Relaxed surfaces of TbHfNO (R3m)

Miller indices refer to the conventional cell with roughly a = 3.3 Å, c = 16.7 Å. A slab's termination, or an adsorbate's site, needn't be the most stable one. Unless it was free, the lattice is the bulk crystal's, which may come from another functional.

A (0001) slab (2 Hf, 2 N, 2 O and 2 Tb atoms), relaxed in RPBE with the first 5 atoms held:
8
Lattice="3.3237 0 0 -1.6619 2.8784 0 0 0 24.9724" pbc="T T F"
O 0 0 6.675
Hf 0 1.919 7.626
N 1.662 0.959 8.871
Tb 0 0 10.391
O 0 1.919 12.082
Hf 1.662 0.959 13.402
N 0 0 14.458
Tb 0 1.919 16.052

A (0001) slab with N added as an adsorbate (6 Hf, 7 N, 6 O and 6 Tb atoms), relaxed in RPBE with the first 15 atoms held:
25
Lattice="0 5.7568 0 -4.9856 2.8784 0 0 0 24.9724" pbc="T T F"
O 0 0 6.675
O -1.662 2.878 6.675
O -3.324 5.757 6.675
Hf -3.324 1.919 7.626
Hf 0 1.919 7.626
Hf -1.662 4.797 7.626
N -1.662 0.959 8.871
N -3.324 3.838 8.871
N 0 3.838 8.871
Tb 0 0 10.391
Tb -1.662 2.878 10.391
Tb -3.324 5.757 10.391
O -3.324 1.919 12.082
O 0 1.919 12.082
O -1.662 4.797 12.082
Hf -1.676 0.967 13.402
Hf -3.31 3.846 13.402
Hf 0 3.822 13.402
N 0 0 14.39
N -1.662 2.878 14.456
N -3.324 5.757 14.456
Tb -3.37 1.946 16.181
Tb 0 1.866 16.181
Tb -1.616 4.824 16.181
N 0 0 17.312

A (0001) slab with N added as an adsorbate (6 Hf, 7 N, 6 O and 6 Tb atoms), relaxed in RPBE with the first 15 atoms held:
25
Lattice="0 5.7568 0 -4.9856 2.8784 0 0 0 24.9724" pbc="T T F"
O 0 0 6.675
O -1.662 2.878 6.675
O -3.324 5.757 6.675
Hf -3.324 1.919 7.626
Hf 0 1.919 7.626
Hf -1.662 4.797 7.626
N -1.662 0.959 8.871
N -3.324 3.838 8.871
N 0 3.838 8.871
Tb 0 0 10.391
Tb -1.662 2.878 10.391
Tb -3.324 5.757 10.391
O -3.324 1.919 12.082
O 0 1.919 12.082
O -1.662 4.797 12.082
Hf -1.662 0.959 13.3
Hf -3.324 3.838 13.381
Hf 0 3.838 13.381
N -0.04 0.023 14.446
N -1.662 2.832 14.446
N -3.284 5.78 14.446
Tb -3.285 1.897 16.136
Tb -0.039 1.897 16.136
Tb -1.662 4.842 16.136
N -1.662 0.959 17.232
